Relaxed point defects in ZrTa2C3 (P-3m1)

Each is one defect in a periodic cell, named by the atoms that it adds and removes. Nearby atoms may have rearranged, and its site needn't be the most stable one. Unless it was free, the lattice is the bulk crystal's, which may come from another functional.

One interstitial H atom (C21HTa14Zr7), relaxed in r2SCAN with the lattice free:
43
Lattice="0 0 -7.864 -6.4334 -5.5715 0 -1.6084 8.3573 0" pbc="T T T"
Zr -4.828 -2.718 -7.831
Zr -4.749 2.732 -7.831
Zr -1.677 8.297 -7.831
C -6.428 -3.733 -6.462
C -4.824 -0.934 -6.458
C -1.615 -0.95 -6.458
C -6.431 1.847 -6.462
C -3.206 1.837 -6.458
C -4.828 4.626 -6.462
C -1.607 4.627 -6.461
Ta -6.434 -1.864 -5.194
Ta -3.203 -1.869 -5.205
Ta -4.827 0.9 -5.205
Ta -1.617 0.922 -5.205
Ta -6.432 3.699 -5.204
Ta -3.207 3.696 -5.194
Ta -1.614 6.479 -5.194
C -4.824 -2.804 -3.929
C -6.432 -0.02 -3.937
C -3.215 -0.016 -3.935
C -8.038 2.771 -3.929
C -4.825 2.772 -3.929
C -1.61 2.772 -3.937
C -3.212 5.558 -3.937
Ta -6.471 -3.719 -2.678
Ta -4.825 -0.948 -2.666
Ta -1.602 -0.943 -2.666
Ta -6.422 1.803 -2.678
Ta -3.218 1.845 -2.666
Ta -1.607 4.627 -2.664
Ta -4.795 4.656 -2.678
C -6.432 3.699 -1.484
C -6.432 -1.868 -1.408
C -3.217 -1.873 -1.408
C -4.822 0.915 -1.408
C -1.606 0.911 -1.408
C -3.211 3.696 -1.408
C -1.611 6.482 -1.408
H -6.432 3.699 -0.354
Zr -6.439 -0.002 0
Zr -3.215 -0.016 -0.011
Zr -1.591 2.77 0
Zr -3.224 5.543 0
